Relaxed structures: Fm-3m ScS(100) on Cmcm TaB(111)

6 cells of ScS(100) on 4 of TaB(111), with [011] along [3-1-2]; the film is strained by +1.8% and −1.6% in the plane and +0.2% along its normal. The learned potential PET-MAD placed the film on the substrate, for up to three pairs of terminations. DFT then relaxed up to 6 Å on each side of the interface, with the rest of the substrate held and the rest of the film rigid, and the same atoms of each slab alone.

The interface (48 B, 30 S, 30 Sc and 48 Ta atoms), relaxed in r2SCAN+rVV10:
156
Lattice="-5.7217 4.4779 0 -6.7274 -8.9559 0 0 0 38.4" pbc="T T F"
B -10.04 -5.07 7.018
B -5.497 -5.07 7.018
B -6.676 -0.592 7.018
B -2.133 -0.592 7.018
Ta -12.318 -4.447 7.16
Ta -7.776 -4.447 7.16
Ta -8.954 0.031 7.16
Ta -4.412 0.031 7.16
Ta -8.858 -7.151 7.605
B -6.586 -6.426 7.593
Ta -10.037 -2.673 7.605
Ta -5.495 -2.673 7.605
B -7.765 -1.948 7.593
B -3.223 -1.948 7.593
Ta -6.674 1.805 7.605
B -4.402 2.53 7.593
B -7.693 -5.711 9.124
B -8.872 -1.233 9.124
B -4.329 -1.233 9.124
B -5.508 3.244 9.124
Ta -9.964 -5.001 9.337
Ta -5.421 -5.001 9.337
Ta -6.6 -0.523 9.337
Ta -2.058 -0.523 9.337
Ta -6.517 -7.724 9.745
Ta -7.696 -3.246 9.745
Ta -3.153 -3.246 9.745
Ta -4.332 1.232 9.745
B -8.79 -7.012 9.942
B -9.969 -2.534 9.942
B -5.426 -2.534 9.942
B -6.605 1.944 9.942
B -9.89 -6.3 11.32
B -5.347 -6.3 11.32
B -6.526 -1.822 11.32
B -1.984 -1.822 11.32
Ta -7.619 -5.583 11.502
Ta -8.798 -1.105 11.502
Ta -4.255 -1.105 11.502
Ta -5.434 3.373 11.502
Ta -9.892 -3.829 11.955
Ta -5.349 -3.829 11.955
Ta -6.528 0.649 11.955
Ta -1.985 0.649 11.955
B -6.441 -7.592 12.142
B -7.62 -3.114 12.142
B -3.078 -3.114 12.142
B -4.256 1.364 12.142
B -7.533 -6.869 13.504
B -8.712 -2.391 13.504
B -4.17 -2.391 13.504
B -5.349 2.087 13.504
Ta -9.805 -6.154 13.692
Ta -5.262 -6.154 13.692
Ta -6.441 -1.676 13.692
Ta -1.899 -1.676 13.692
Ta -12.073 -4.401 14.131
Ta -8.722 0.065 14.144
Ta -4.179 0.063 14.123
Ta -7.535 -4.404 14.153
B -9.802 -3.672 14.339
B -5.268 -3.686 14.346
B -6.452 0.792 14.328
B -1.903 0.805 14.315
B -10.894 -2.963 15.722
B -6.357 -2.977 15.747
B -7.541 1.497 15.715
B -2.994 1.502 15.671
Ta -7.441 -6.732 15.892
Ta -8.627 -2.257 15.938
Ta -4.086 -2.272 15.922
Ta -5.27 2.22 15.872
Ta -9.723 -4.98 16.326
Ta -6.374 -0.528 16.31
Ta -1.827 -0.515 16.267
Ta -5.182 -4.992 16.358
B -11.99 -4.248 16.5
B -8.634 0.215 16.538
B -4.1 0.211 16.474
B -7.45 -4.251 16.565
B -5.18 0.926 17.902
B -7.379 -8.035 17.963
B -8.562 -3.561 18.046
Ta -2.937 1.651 17.975
B -4.008 -3.507 18.082
Ta -10.851 -2.87 18.14
Ta -7.456 1.654 18.108
Ta -6.275 -2.829 18.203
Ta -5.233 3.358 18.43
Ta -7.443 -5.598 18.522
Ta -3.993 -0.992 18.485
B -6.253 -0.403 18.541
B -1.737 -0.382 18.458
B -9.688 -4.923 18.631
B -5.146 -4.926 18.618
Ta -8.579 -1.032 18.56
Sc -8.478 -3.432 20.528
Sc -1.091 0.551 20.48
Sc -3.386 -2.842 20.728
S -6.378 2.253 20.684
Sc -6.173 -0.43 20.827
Sc -5.433 -5.593 20.893
S -3.628 -0.097 20.929
Sc -3.689 2.717 20.863
S -7.922 -5.898 21.021
S -10.987 -3.658 20.989
S -5.929 -3.001 21.014
S -8.649 -0.861 21.057
S -1.05 0.367 23.441
Sc -6.44 2.259 23.425
Sc -8.083 -5.987 23.54
Sc -10.953 -3.749 23.533
S -8.39 -3.361 23.489
S -3.265 -2.619 23.452
S -6.135 -0.341 23.509
Sc -3.607 -0.029 23.501
S -3.897 2.6 23.49
S -5.513 -5.577 23.555
Sc -5.819 -2.935 23.564
Sc -8.664 -0.724 23.572
S -8.076 -5.971 26.115
Sc -5.524 -5.598 26.115
S -10.937 -3.732 26.115
Sc -8.385 -3.359 26.115
S -5.833 -2.986 26.115
Sc -3.282 -2.613 26.115
S -8.694 -0.747 26.115
Sc -6.142 -0.374 26.115
S -3.591 -0.001 26.115
Sc -1.039 0.372 26.115
S -6.452 2.238 26.115
Sc -3.9 2.611 26.115
Sc -8.078 -5.977 28.741
S -5.528 -5.604 28.658
Sc -10.939 -3.738 28.741
S -8.389 -3.365 28.658
Sc -5.836 -2.991 28.741
S -3.285 -2.619 28.658
Sc -8.696 -0.753 28.741
S -6.146 -0.38 28.658
Sc -3.593 -0.006 28.741
S -1.043 0.366 28.658
Sc -6.454 2.233 28.741
S -3.904 2.605 28.658
Sc -5.529 -5.603 31.119
Sc -8.39 -3.364 31.119
Sc -3.287 -2.617 31.119
Sc -6.147 -0.378 31.119
Sc -1.044 0.368 31.119
Sc -3.905 2.607 31.119
S -8.081 -5.976 31.424
S -10.942 -3.737 31.424
S -5.838 -2.991 31.424
S -8.699 -0.752 31.424
S -3.596 -0.005 31.424
S -6.457 2.234 31.424

The strained slab of Fm-3m ScS(100) alone (30 S and 30 Sc atoms), relaxed in r2SCAN+rVV10:
60
Lattice="-5.7217 4.4779 0 -6.7274 -8.9559 0 0 0 24" pbc="T T F"
S -8.077 -5.99 6.655
S -10.938 -3.751 6.655
S -5.835 -3.004 6.655
S -8.695 -0.765 6.655
S -3.592 -0.019 6.655
S -6.453 2.22 6.655
Sc -5.526 -5.616 7.013
Sc -8.386 -3.377 7.013
Sc -3.283 -2.631 7.013
Sc -6.144 -0.392 7.013
Sc -1.041 0.354 7.013
Sc -3.902 2.593 7.013
Sc -8.075 -5.989 9.354
Sc -10.936 -3.75 9.354
Sc -5.833 -3.004 9.354
Sc -8.694 -0.765 9.354
Sc -3.59 -0.019 9.354
Sc -6.451 2.22 9.354
S -5.524 -5.616 9.466
S -8.385 -3.377 9.466
S -3.281 -2.631 9.466
S -6.142 -0.392 9.466
S -1.039 0.355 9.466
S -3.9 2.594 9.466
S -8.074 -5.986 12.003
Sc -5.522 -5.612 12.003
S -10.935 -3.747 12.003
Sc -8.383 -3.373 12.003
S -5.832 -3 12.003
Sc -3.28 -2.627 12.003
S -8.692 -0.761 12.003
Sc -6.141 -0.388 12.003
S -3.589 -0.015 12.003
Sc -1.038 0.358 12.003
S -6.45 2.224 12.003
Sc -3.898 2.597 12.003
S -5.526 -5.618 14.545
S -8.387 -3.379 14.545
S -3.283 -2.633 14.545
S -6.144 -0.394 14.545
S -1.041 0.352 14.545
S -3.902 2.591 14.545
Sc -8.076 -5.991 14.628
Sc -10.937 -3.752 14.628
Sc -5.834 -3.006 14.628
Sc -8.695 -0.767 14.628
Sc -3.591 -0.02 14.628
Sc -6.452 2.219 14.628
Sc -5.527 -5.617 17.006
Sc -8.388 -3.378 17.006
Sc -3.285 -2.632 17.006
Sc -6.146 -0.393 17.006
Sc -1.042 0.354 17.006
Sc -3.903 2.593 17.006
S -8.079 -5.99 17.312
S -10.94 -3.751 17.312
S -5.837 -3.005 17.312
S -8.697 -0.766 17.312
S -3.594 -0.02 17.312
S -6.455 2.219 17.312
